Relaxed structures from a DFT study of these cases:
- aniline adsorbed on Mo(110), with half a layer of O in threefold hollows (2×1)
- the reaction aniline → NHPh* + H* (by N-H scission, with the H going to the surface's O) on Mo(110), with half a layer of O in threefold hollows (2×1)
- the reaction aniline → NHPh* + H* (by N-H scission, on the surface's metal atoms) on Mo(110), with half a layer of O in threefold hollows (2×1)
- the reaction aniline → C6H6N* + H* (by C-H scission, with the H going to the surface's O) on Mo(110), with half a layer of O in threefold hollows (2×1)
- the reaction aniline → C6H6N* + H* (by C-H scission, on the surface's metal atoms) on Mo(110), with half a layer of O in threefold hollows (2×1)

They can include metastable forms and reference structures, such as a clean host or a free molecule. Learned potentials proposed many of the starting structures, and made any amorphous part.

A slab (C6H7Mo64NO8), relaxed in r2SCAN+rVV10 with the first 32 atoms held:
86
Lattice="10.8912 0 0 -3.6304 10.2683 0 0 0 27.5" pbc="T T F"
Mo 0.908 1.284 6
Mo 3.63 1.284 6
Mo 6.353 1.284 6
Mo 9.076 1.284 6
Mo 0 3.851 6
Mo 2.723 3.851 6
Mo 5.446 3.851 6
Mo 8.168 3.851 6
Mo -0.908 6.418 6
Mo 1.815 6.418 6
Mo 4.538 6.418 6
Mo 7.261 6.418 6
Mo -1.815 8.985 6
Mo 0.908 8.985 6
Mo 3.63 8.985 6
Mo 6.353 8.985 6
Mo 0 0 8.223
Mo 2.723 0 8.223
Mo 5.446 0 8.223
Mo 8.168 0 8.223
Mo -0.908 2.567 8.223
Mo 1.815 2.567 8.223
Mo 4.538 2.567 8.223
Mo 7.261 2.567 8.223
Mo -1.815 5.134 8.223
Mo 0.908 5.134 8.223
Mo 3.63 5.134 8.223
Mo 6.353 5.134 8.223
Mo -2.723 7.701 8.223
Mo 0 7.701 8.223
Mo 2.723 7.701 8.223
Mo 5.446 7.701 8.223
Mo 3.611 1.293 10.426
Mo 9.056 1.305 10.433
Mo 2.712 3.871 10.442
Mo 8.146 3.861 10.425
Mo 1.816 6.424 10.444
Mo 7.244 6.435 10.42
Mo 0.893 8.999 10.43
Mo 6.336 9.011 10.419
Mo 0.902 1.292 10.48
Mo 6.343 1.291 10.487
Mo -0.007 3.857 10.481
Mo 5.427 3.871 10.49
Mo -0.912 6.427 10.474
Mo 4.533 6.432 10.485
Mo -1.822 8.993 10.481
Mo 3.622 8.996 10.484
Mo 5.331 0.081 12.635
Mo 10.78 0.079 12.626
Mo 4.415 2.64 12.624
Mo 9.863 2.656 12.637
Mo 8.941 5.204 12.621
Mo 2.608 7.766 12.643
Mo 8.057 7.79 12.617
Mo 1.818 2.521 12.683
Mo 7.263 2.538 12.702
Mo 0.884 5.095 12.65
Mo 6.364 5.1 12.677
Mo 0.007 7.669 12.681
Mo 5.467 7.675 12.665
Mo -0.889 10.231 12.698
Mo 4.552 10.247 12.692
Mo 3.484 5.168 12.777
O 1.298 0.899 13.816
O 6.741 0.908 13.821
O 0.424 3.48 13.83
O 5.824 3.479 13.832
O -0.528 6.03 13.797
O 5.049 6.096 13.828
O -1.414 8.605 13.816
O 4.049 8.624 13.792
N 2.991 5.028 15.118
H 2.157 4.469 15.285
H 3.802 4.495 15.425
H 0.827 6.564 15.402
C 2.93 6.298 15.789
C 1.734 7.017 15.783
C 1.696 8.298 16.329
H 0.762 8.847 16.316
H 4.99 6.274 16.387
C 4.066 6.838 16.379
C 4.016 8.117 16.917
C 2.84 8.858 16.879
H 2.818 9.864 17.28
H 4.911 8.54 17.356

A slab (C6H7Mo64NO8), relaxed in r2SCAN+rVV10 with the first 32 atoms held:
86
Lattice="10.8912 0 0 -3.6304 10.2683 0 0 0 27.5" pbc="T T F"
Mo 0.908 1.284 6
Mo 3.63 1.284 6
Mo 6.353 1.284 6
Mo 9.076 1.284 6
Mo 0 3.851 6
Mo 2.723 3.851 6
Mo 5.446 3.851 6
Mo 8.168 3.851 6
Mo -0.908 6.418 6
Mo 1.815 6.418 6
Mo 4.538 6.418 6
Mo 7.261 6.418 6
Mo -1.815 8.985 6
Mo 0.908 8.985 6
Mo 3.63 8.985 6
Mo 6.353 8.985 6
Mo 0 0 8.223
Mo 2.723 0 8.223
Mo 5.446 0 8.223
Mo 8.168 0 8.223
Mo -0.908 2.567 8.223
Mo 1.815 2.567 8.223
Mo 4.538 2.567 8.223
Mo 7.261 2.567 8.223
Mo -1.815 5.134 8.223
Mo 0.908 5.134 8.223
Mo 3.63 5.134 8.223
Mo 6.353 5.134 8.223
Mo -2.723 7.701 8.223
Mo 0 7.701 8.223
Mo 2.723 7.701 8.223
Mo 5.446 7.701 8.223
Mo 9.059 1.299 10.421
Mo 2.707 3.861 10.431
Mo 8.152 3.878 10.417
Mo 1.799 6.424 10.426
Mo 7.24 6.44 10.427
Mo 0.895 9.007 10.443
Mo 6.328 8.998 10.425
Mo 0.905 1.289 10.478
Mo 3.632 1.288 10.451
Mo 6.351 1.297 10.487
Mo -0.005 3.856 10.482
Mo 5.438 3.86 10.481
Mo -0.91 6.426 10.479
Mo 4.527 6.425 10.486
Mo -1.821 8.993 10.482
Mo 3.611 9.006 10.49
Mo 10.754 0.072 12.62
Mo 4.424 2.634 12.639
Mo 9.874 2.653 12.617
Mo 3.523 5.201 12.638
Mo 8.968 5.215 12.621
Mo 2.603 7.771 12.615
Mo 8.042 7.784 12.626
Mo 1.83 2.529 12.697
Mo 7.285 2.543 12.663
Mo 0.931 5.094 12.699
Mo 6.372 5.123 12.682
Mo -0.004 7.647 12.672
Mo 5.444 7.675 12.701
Mo -0.918 10.224 12.681
Mo 4.541 10.241 12.684
Mo 5.293 0.001 12.79
O 1.278 0.899 13.79
O 6.855 0.982 13.848
O 0.395 3.471 13.814
O 5.884 3.512 13.787
O -0.513 6.029 13.815
O 4.923 6.042 13.82
O -1.412 8.589 13.818
O 4.011 8.612 13.834
N 1.348 9.891 15.125
H 1.039 8.945 15.324
H 2.323 9.988 15.403
H 5.558 2.174 15.568
C 4.131 0.584 15.777
C 4.557 1.907 15.874
H -1.095 9.459 16.134
C 2.867 0.218 16.223
C 3.684 2.875 16.357
H 4.017 3.906 16.404
C 2.012 1.192 16.723
C 2.404 2.523 16.772
H 1.019 0.906 17.047
H 1.717 3.28 17.127

A slab (C6H7Mo64NO8), relaxed in r2SCAN+rVV10 with the first 32 atoms held:
86
Lattice="10.8912 0 0 -3.6304 10.2683 0 0 0 27.5" pbc="T T F"
Mo 0.908 1.284 6
Mo 3.63 1.284 6
Mo 6.353 1.284 6
Mo 9.076 1.284 6
Mo 0 3.851 6
Mo 2.723 3.851 6
Mo 5.446 3.851 6
Mo 8.168 3.851 6
Mo -0.908 6.418 6
Mo 1.815 6.418 6
Mo 4.538 6.418 6
Mo 7.261 6.418 6
Mo -1.815 8.985 6
Mo 0.908 8.985 6
Mo 3.63 8.985 6
Mo 6.353 8.985 6
Mo 0 0 8.223
Mo 2.723 0 8.223
Mo 5.446 0 8.223
Mo 8.168 0 8.223
Mo -0.908 2.567 8.223
Mo 1.815 2.567 8.223
Mo 4.538 2.567 8.223
Mo 7.261 2.567 8.223
Mo -1.815 5.134 8.223
Mo 0.908 5.134 8.223
Mo 3.63 5.134 8.223
Mo 6.353 5.134 8.223
Mo -2.723 7.701 8.223
Mo 0 7.701 8.223
Mo 2.723 7.701 8.223
Mo 5.446 7.701 8.223
Mo 3.611 1.299 10.426
Mo 9.063 1.295 10.437
Mo 2.705 3.871 10.425
Mo 8.149 3.866 10.427
Mo 1.793 6.43 10.424
Mo 7.242 6.432 10.432
Mo 0.889 8.997 10.423
Mo 6.334 9.004 10.444
Mo 0.902 1.289 10.49
Mo 6.349 1.29 10.48
Mo -0.007 3.858 10.481
Mo 5.44 3.859 10.483
Mo -0.917 6.427 10.487
Mo 4.538 6.428 10.485
Mo -1.828 8.999 10.489
Mo 3.63 8.992 10.479
Mo 5.325 0.086 12.621
Mo 4.434 2.65 12.626
Mo 9.871 2.66 12.62
Mo 3.514 5.217 12.626
Mo 8.968 5.21 12.639
Mo 2.6 7.768 12.613
Mo 8.062 7.777 12.622
Mo 10.768 0.065 12.691
Mo 1.837 2.54 12.685
Mo 7.275 2.542 12.692
Mo 0.923 5.101 12.697
Mo 6.369 5.104 12.694
Mo 0.02 7.663 12.694
Mo 5.461 7.673 12.707
Mo -0.882 10.237 12.687
Mo 4.547 10.246 12.704
O 1.368 0.938 13.82
O 6.736 0.92 13.808
O 0.401 3.473 13.816
O 5.843 3.483 13.818
O -0.514 6.043 13.822
O 4.935 6.033 13.827
O -1.399 8.607 13.815
O 3.993 8.612 13.785
H -2.864 9.361 15.365
H -0.413 1.273 15.508
C 6.973 9.39 15.607
C 9.935 0.351 15.675
H 6.843 7.257 15.873
C 6.314 8.205 15.919
C 8.618 0.374 16.161
H 4.639 6.25 16.158
H 8.097 1.319 16.257
C 4.98 8.23 16.358
C 4.346 9.477 16.515
H 3.323 7.128 16.728
N 4.326 7.067 16.661
H 3.32 9.507 16.866

A slab (C6H7Mo64NO8), relaxed in r2SCAN+rVV10 with the first 32 atoms held:
86
Lattice="10.8912 0 0 -3.6304 10.2683 0 0 0 27.5" pbc="T T F"
Mo 0.908 1.284 6
Mo 3.63 1.284 6
Mo 6.353 1.284 6
Mo 9.076 1.284 6
Mo 0 3.851 6
Mo 2.723 3.851 6
Mo 5.446 3.851 6
Mo 8.168 3.851 6
Mo -0.908 6.418 6
Mo 1.815 6.418 6
Mo 4.538 6.418 6
Mo 7.261 6.418 6
Mo -1.815 8.985 6
Mo 0.908 8.985 6
Mo 3.63 8.985 6
Mo 6.353 8.985 6
Mo 0 0 8.223
Mo 2.723 0 8.223
Mo 5.446 0 8.223
Mo 8.168 0 8.223
Mo -0.908 2.567 8.223
Mo 1.815 2.567 8.223
Mo 4.538 2.567 8.223
Mo 7.261 2.567 8.223
Mo -1.815 5.134 8.223
Mo 0.908 5.134 8.223
Mo 3.63 5.134 8.223
Mo 6.353 5.134 8.223
Mo -2.723 7.701 8.223
Mo 0 7.701 8.223
Mo 2.723 7.701 8.223
Mo 5.446 7.701 8.223
Mo 3.615 1.296 10.434
Mo 9.059 1.302 10.422
Mo 2.704 3.863 10.429
Mo 8.147 3.868 10.425
Mo 1.798 6.435 10.439
Mo 7.239 6.431 10.424
Mo 0.895 8.998 10.442
Mo 6.336 8.999 10.423
Mo 0.903 1.291 10.481
Mo 6.344 1.291 10.485
Mo -0.004 3.86 10.481
Mo 5.437 3.861 10.484
Mo -0.912 6.427 10.481
Mo 4.526 6.43 10.488
Mo -1.818 8.992 10.48
Mo 3.62 8.993 10.488
Mo 10.782 0.086 12.621
Mo 4.429 2.65 12.633
Mo 9.876 2.653 12.623
Mo 3.517 5.21 12.63
Mo 8.955 5.212 12.623
Mo 8.045 7.778 12.625
Mo 5.329 0.074 12.658
Mo 1.835 2.535 12.698
Mo 7.277 2.549 12.686
Mo 0.919 5.099 12.689
Mo 6.364 5.105 12.699
Mo 0.006 7.672 12.695
Mo 5.469 7.669 12.686
Mo 2.604 7.766 12.675
Mo -0.894 10.238 12.695
Mo 4.563 10.251 12.672
O 1.306 0.911 13.815
O 6.782 0.933 13.8
O 0.398 3.477 13.812
O 5.839 3.478 13.821
O -0.522 6.025 13.808
O 4.928 6.046 13.835
O -1.441 8.612 13.807
O 4.075 8.647 13.791
H 0.127 7.565 15.398
C 1.018 8.119 15.669
H -0.004 10.017 15.744
H 2.236 6.346 15.768
C 2.2 7.423 15.9
C 0.938 9.499 15.883
H 4.666 6.623 16.004
C 3.335 8.103 16.378
C 2.055 10.162 16.388
H 5.644 0.961 16.569
N 4.506 7.426 16.596
C 3.231 9.478 16.64
H 5.328 7.996 16.717
H 4.1 10.012 17.008

A slab (C6H7Mo64NO8), relaxed in r2SCAN+rVV10 with the first 32 atoms held:
86
Lattice="10.8912 0 0 -3.6304 10.2683 0 0 0 27.5" pbc="T T F"
Mo 0.908 1.284 6
Mo 3.63 1.284 6
Mo 6.353 1.284 6
Mo 9.076 1.284 6
Mo 0 3.851 6
Mo 2.723 3.851 6
Mo 5.446 3.851 6
Mo 8.168 3.851 6
Mo -0.908 6.418 6
Mo 1.815 6.418 6
Mo 4.538 6.418 6
Mo 7.261 6.418 6
Mo -1.815 8.985 6
Mo 0.908 8.985 6
Mo 3.63 8.985 6
Mo 6.353 8.985 6
Mo 0 0 8.223
Mo 2.723 0 8.223
Mo 5.446 0 8.223
Mo 8.168 0 8.223
Mo -0.908 2.567 8.223
Mo 1.815 2.567 8.223
Mo 4.538 2.567 8.223
Mo 7.261 2.567 8.223
Mo -1.815 5.134 8.223
Mo 0.908 5.134 8.223
Mo 3.63 5.134 8.223
Mo 6.353 5.134 8.223
Mo -2.723 7.701 8.223
Mo 0 7.701 8.223
Mo 2.723 7.701 8.223
Mo 5.446 7.701 8.223
Mo 3.615 1.296 10.432
Mo 9.057 1.299 10.431
Mo 2.715 3.869 10.442
Mo 8.15 3.864 10.428
Mo 1.813 6.424 10.438
Mo 7.243 6.435 10.423
Mo 0.887 9 10.423
Mo 6.336 9.01 10.424
Mo 0.905 1.291 10.48
Mo 6.343 1.292 10.489
Mo -0.005 3.856 10.48
Mo 5.424 3.871 10.497
Mo -0.914 6.427 10.477
Mo 4.537 6.43 10.486
Mo -1.82 8.992 10.483
Mo 3.625 8.998 10.477
Mo 5.334 0.072 12.638
Mo 10.771 0.073 12.628
Mo 9.861 2.641 12.635
Mo 8.951 5.219 12.624
Mo 2.613 7.791 12.601
Mo 8.067 7.781 12.625
Mo 1.809 2.526 12.673
Mo 7.279 2.529 12.691
Mo 4.412 2.64 12.651
Mo 0.89 5.095 12.652
Mo 6.366 5.108 12.68
Mo 0.02 7.667 12.692
Mo 5.463 7.672 12.678
Mo -0.892 10.231 12.69
Mo 4.55 10.233 12.702
Mo 3.494 5.176 12.767
O 1.3 0.893 13.811
O 6.74 0.908 13.822
O 0.404 3.478 13.821
O 5.875 3.48 13.801
O -0.496 6.035 13.814
O 5.03 6.09 13.848
O -1.415 8.607 13.816
O 4.025 8.594 13.816
N 2.853 5.132 15.098
H 1.855 5.028 15.265
H 2.12 2.587 15.363
H 3.145 6.056 15.405
C 3.118 2.794 15.733
C 3.596 4.105 15.769
H 3.519 0.747 16.21
C 3.898 1.762 16.248
C 4.817 4.39 16.365
H 5.187 5.408 16.377
C 5.138 2.037 16.81
C 5.581 3.353 16.884
H 5.754 1.233 17.19
H 6.543 3.576 17.329

A slab (C6H7Mo64NO8), relaxed in r2SCAN+rVV10 with the first 32 atoms held:
86
Lattice="10.8912 0 0 -3.6304 10.2683 0 0 0 27.5" pbc="T T F"
Mo 0.908 1.284 6
Mo 3.63 1.284 6
Mo 6.353 1.284 6
Mo 9.076 1.284 6
Mo 0 3.851 6
Mo 2.723 3.851 6
Mo 5.446 3.851 6
Mo 8.168 3.851 6
Mo -0.908 6.418 6
Mo 1.815 6.418 6
Mo 4.538 6.418 6
Mo 7.261 6.418 6
Mo -1.815 8.985 6
Mo 0.908 8.985 6
Mo 3.63 8.985 6
Mo 6.353 8.985 6
Mo 0 0 8.223
Mo 2.723 0 8.223
Mo 5.446 0 8.223
Mo 8.168 0 8.223
Mo -0.908 2.567 8.223
Mo 1.815 2.567 8.223
Mo 4.538 2.567 8.223
Mo 7.261 2.567 8.223
Mo -1.815 5.134 8.223
Mo 0.908 5.134 8.223
Mo 3.63 5.134 8.223
Mo 6.353 5.134 8.223
Mo -2.723 7.701 8.223
Mo 0 7.701 8.223
Mo 2.723 7.701 8.223
Mo 5.446 7.701 8.223
Mo 3.61 1.3 10.431
Mo 9.061 1.296 10.432
Mo 2.703 3.864 10.427
Mo 8.16 3.869 10.442
Mo 1.797 6.435 10.423
Mo 7.259 6.424 10.438
Mo 0.89 9.01 10.424
Mo 6.332 9.001 10.423
Mo 0.897 1.292 10.489
Mo 6.35 1.292 10.48
Mo -0.022 3.872 10.497
Mo 5.44 3.856 10.48
Mo -0.908 6.43 10.486
Mo 4.531 6.427 10.477
Mo -1.821 8.998 10.477
Mo 3.625 8.993 10.483
Mo 5.325 0.075 12.628
Mo 10.779 0.073 12.638
Mo 4.416 2.642 12.635
Mo 3.505 5.22 12.624
Mo 2.621 7.78 12.625
Mo 8.059 7.793 12.6
Mo 1.832 2.529 12.691
Mo 7.254 2.526 12.673
Mo 9.857 2.642 12.651
Mo 0.92 5.109 12.682
Mo 6.336 5.097 12.651
Mo 0.017 7.673 12.678
Mo 5.465 7.668 12.691
Mo -0.897 10.235 12.701
Mo 4.553 10.231 12.69
Mo 8.938 5.174 12.768
O 1.294 0.908 13.822
O 6.746 0.894 13.811
O 0.429 3.48 13.801
O 5.849 3.479 13.82
O 4.949 6.036 13.814
O -0.418 6.091 13.848
O -1.421 8.595 13.815
O 4.031 8.608 13.817
N 8.3 5.122 15.1
H 7.303 5.016 15.269
H 7.569 2.575 15.364
H 8.592 6.046 15.407
C 8.566 2.783 15.735
C 9.044 4.094 15.772
H 8.965 0.737 16.214
C 9.344 1.752 16.253
C -0.627 4.379 16.368
H -0.257 5.397 16.38
C -0.308 2.027 16.818
C 0.135 3.342 16.891
H 0.307 1.223 17.2
H 1.097 3.565 17.337

A slab (C6H7Mo64NO8), relaxed in r2SCAN+rVV10 with the first 32 atoms held:
86
Lattice="10.8912 0 0 -3.6304 10.2683 0 0 0 27.5" pbc="T T F"
Mo 0.908 1.284 6
Mo 3.63 1.284 6
Mo 6.353 1.284 6
Mo 9.076 1.284 6
Mo 0 3.851 6
Mo 2.723 3.851 6
Mo 5.446 3.851 6
Mo 8.168 3.851 6
Mo -0.908 6.418 6
Mo 1.815 6.418 6
Mo 4.538 6.418 6
Mo 7.261 6.418 6
Mo -1.815 8.985 6
Mo 0.908 8.985 6
Mo 3.63 8.985 6
Mo 6.353 8.985 6
Mo 0 0 8.223
Mo 2.723 0 8.223
Mo 5.446 0 8.223
Mo 8.168 0 8.223
Mo -0.908 2.567 8.223
Mo 1.815 2.567 8.223
Mo 4.538 2.567 8.223
Mo 7.261 2.567 8.223
Mo -1.815 5.134 8.223
Mo 0.908 5.134 8.223
Mo 3.63 5.134 8.223
Mo 6.353 5.134 8.223
Mo -2.723 7.701 8.223
Mo 0 7.701 8.223
Mo 2.723 7.701 8.223
Mo 5.446 7.701 8.223
Mo 3.617 1.298 10.428
Mo 9.051 1.298 10.411
Mo 8.14 3.871 10.419
Mo 7.244 6.431 10.421
Mo 0.895 8.995 10.428
Mo 6.344 9.007 10.415
Mo 0.905 1.286 10.47
Mo 6.344 1.292 10.48
Mo -0.021 3.846 10.463
Mo 2.7 3.876 10.456
Mo 5.423 3.88 10.501
Mo -0.904 6.416 10.478
Mo 1.814 6.416 10.471
Mo 4.541 6.429 10.518
Mo -1.815 8.99 10.479
Mo 3.624 8.992 10.469
Mo 5.346 0.081 12.63
Mo 10.795 0.086 12.612
Mo 4.42 2.659 12.642
Mo 9.864 2.656 12.591
Mo 8.95 5.218 12.615
Mo 2.614 7.806 12.624
Mo 8.065 7.785 12.625
Mo 1.804 2.501 12.668
Mo 7.259 2.548 12.69
Mo 6.374 5.103 12.703
Mo 0.011 7.664 12.693
Mo 5.49 7.69 12.659
Mo -0.87 10.228 12.692
Mo 4.565 10.265 12.66
Mo 0.93 5.095 12.756
Mo 3.476 5.146 12.813
O 1.314 0.882 13.804
O 6.766 0.913 13.809
O 0.361 3.375 13.825
O 5.854 3.484 13.841
O -0.55 6.034 13.807
O -1.404 8.612 13.812
O 4.175 8.669 13.797
O 5.042 6.065 14.048
N 2.218 5.155 14.573
H 2.1 4.218 14.95
H 5.039 6.076 15.013
H 2.997 7.711 14.976
C 1.721 6.066 15.524
C 2.107 7.407 15.514
C 1.482 8.34 16.343
H 1.808 9.374 16.31
H 0.416 4.623 16.435
C 0.737 5.658 16.433
C 0.478 7.937 17.207
C 0.129 6.587 17.261
H -0.019 8.655 17.846
H -0.647 6.259 17.943

A slab (C6H7Mo64NO8), relaxed in r2SCAN+rVV10 with the first 32 atoms held:
86
Lattice="10.8912 0 0 -3.6304 10.2683 0 0 0 27.5" pbc="T T F"
Mo 0.908 1.284 6
Mo 3.63 1.284 6
Mo 6.353 1.284 6
Mo 9.076 1.284 6
Mo 0 3.851 6
Mo 2.723 3.851 6
Mo 5.446 3.851 6
Mo 8.168 3.851 6
Mo -0.908 6.418 6
Mo 1.815 6.418 6
Mo 4.538 6.418 6
Mo 7.261 6.418 6
Mo -1.815 8.985 6
Mo 0.908 8.985 6
Mo 3.63 8.985 6
Mo 6.353 8.985 6
Mo 0 0 8.223
Mo 2.723 0 8.223
Mo 5.446 0 8.223
Mo 8.168 0 8.223
Mo -0.908 2.567 8.223
Mo 1.815 2.567 8.223
Mo 4.538 2.567 8.223
Mo 7.261 2.567 8.223
Mo -1.815 5.134 8.223
Mo 0.908 5.134 8.223
Mo 3.63 5.134 8.223
Mo 6.353 5.134 8.223
Mo -2.723 7.701 8.223
Mo 0 7.701 8.223
Mo 2.723 7.701 8.223
Mo 5.446 7.701 8.223
Mo 3.617 1.303 10.434
Mo 9.056 1.298 10.413
Mo 8.145 3.86 10.406
Mo 7.247 6.437 10.418
Mo 0.898 8.992 10.436
Mo 6.337 9.001 10.414
Mo 0.895 1.28 10.462
Mo 6.342 1.297 10.479
Mo -0.016 3.841 10.457
Mo 2.696 3.867 10.465
Mo 5.433 3.875 10.494
Mo -0.902 6.416 10.475
Mo 1.805 6.417 10.468
Mo 4.529 6.437 10.495
Mo -1.813 8.987 10.475
Mo 3.629 8.994 10.474
Mo 5.344 0.097 12.624
Mo 10.797 0.097 12.604
Mo 9.897 2.688 12.597
Mo 8.971 5.197 12.597
Mo 8.059 7.792 12.614
Mo 1.813 2.528 12.707
Mo 4.433 2.607 12.699
Mo 7.267 2.55 12.677
Mo 6.363 5.098 12.676
Mo 3.533 5.202 12.729
Mo 0.015 7.697 12.699
Mo 5.481 7.664 12.675
Mo 2.626 7.804 12.674
Mo -0.894 10.233 12.687
Mo 4.569 10.252 12.667
Mo 0.927 5.128 12.776
O 1.299 0.86 13.819
O 6.78 0.917 13.804
O 5.886 3.48 13.842
O -0.604 6.026 13.811
O -1.42 8.619 13.814
O 4.126 8.656 13.803
O 0.382 3.415 13.852
O 5.042 6.07 13.855
H 3.184 2.915 14.008
N 2.246 5.406 14.483
H 0.468 7.429 14.871
H 2.385 4.576 15.058
C 1.502 7.662 15.119
C 2.41 6.584 15.244
H 1.01 9.669 15.719
C 1.741 8.872 15.8
C 3.498 6.725 16.115
H 4.189 5.9 16.231
C 2.862 9.018 16.586
C 3.72 7.926 16.762
H 3.063 9.957 17.084
H 4.585 8.025 17.407

A slab (C6H7Mo64NO8), relaxed in r2SCAN+rVV10 with the first 32 atoms held:
86
Lattice="10.8912 0 0 -3.6304 10.2683 0 0 0 27.5" pbc="T T F"
Mo 0.908 1.284 6
Mo 3.63 1.284 6
Mo 6.353 1.284 6
Mo 9.076 1.284 6
Mo 0 3.851 6
Mo 2.723 3.851 6
Mo 5.446 3.851 6
Mo 8.168 3.851 6
Mo -0.908 6.418 6
Mo 1.815 6.418 6
Mo 4.538 6.418 6
Mo 7.261 6.418 6
Mo -1.815 8.985 6
Mo 0.908 8.985 6
Mo 3.63 8.985 6
Mo 6.353 8.985 6
Mo 0 0 8.223
Mo 2.723 0 8.223
Mo 5.446 0 8.223
Mo 8.168 0 8.223
Mo -0.908 2.567 8.223
Mo 1.815 2.567 8.223
Mo 4.538 2.567 8.223
Mo 7.261 2.567 8.223
Mo -1.815 5.134 8.223
Mo 0.908 5.134 8.223
Mo 3.63 5.134 8.223
Mo 6.353 5.134 8.223
Mo -2.723 7.701 8.223
Mo 0 7.701 8.223
Mo 2.723 7.701 8.223
Mo 5.446 7.701 8.223
Mo 3.615 1.302 10.43
Mo 9.045 1.293 10.419
Mo 8.149 3.867 10.412
Mo 7.252 6.441 10.415
Mo 0.895 8.997 10.428
Mo 6.341 9.017 10.42
Mo 0.9 1.29 10.472
Mo 6.329 1.31 10.488
Mo -0.015 3.858 10.476
Mo 2.719 3.866 10.462
Mo 5.432 3.882 10.5
Mo -0.905 6.417 10.476
Mo 1.812 6.408 10.459
Mo 4.557 6.448 10.455
Mo -1.825 8.995 10.471
Mo 3.615 8.987 10.484
Mo 5.296 0.129 12.634
Mo 10.758 0.081 12.63
Mo 1.757 2.523 12.645
Mo 9.834 2.649 12.614
Mo 8.977 5.225 12.61
Mo 2.635 7.758 12.644
Mo 8.061 7.788 12.608
Mo 7.248 2.532 12.68
Mo 6.367 5.104 12.678
Mo 3.519 5.214 12.741
Mo -0.022 7.66 12.678
Mo 5.46 7.67 12.666
Mo -0.936 10.234 12.662
Mo 4.54 10.241 12.69
Mo 4.393 2.582 12.753
Mo 0.954 5.108 12.775
H 1.41 8.715 13.708
O 1.306 0.901 13.82
O 6.771 0.91 13.835
O 0.333 3.417 13.808
O -0.543 6.034 13.828
O -1.423 8.612 13.811
O 4.069 8.605 13.809
O 5.92 3.503 13.854
O 5.062 6.091 13.854
C 2.604 5.009 14.757
N 3.592 2.719 14.903
H 1.821 7.007 15.024
H 3.162 1.843 15.196
H 4.541 2.735 15.29
C 2.855 3.836 15.499
C 1.998 6.044 15.496
C 2.465 3.683 16.819
C 1.588 5.908 16.816
H 2.681 2.753 17.336
H 1.101 6.737 17.314
C 1.808 4.713 17.481
H 1.489 4.581 18.507
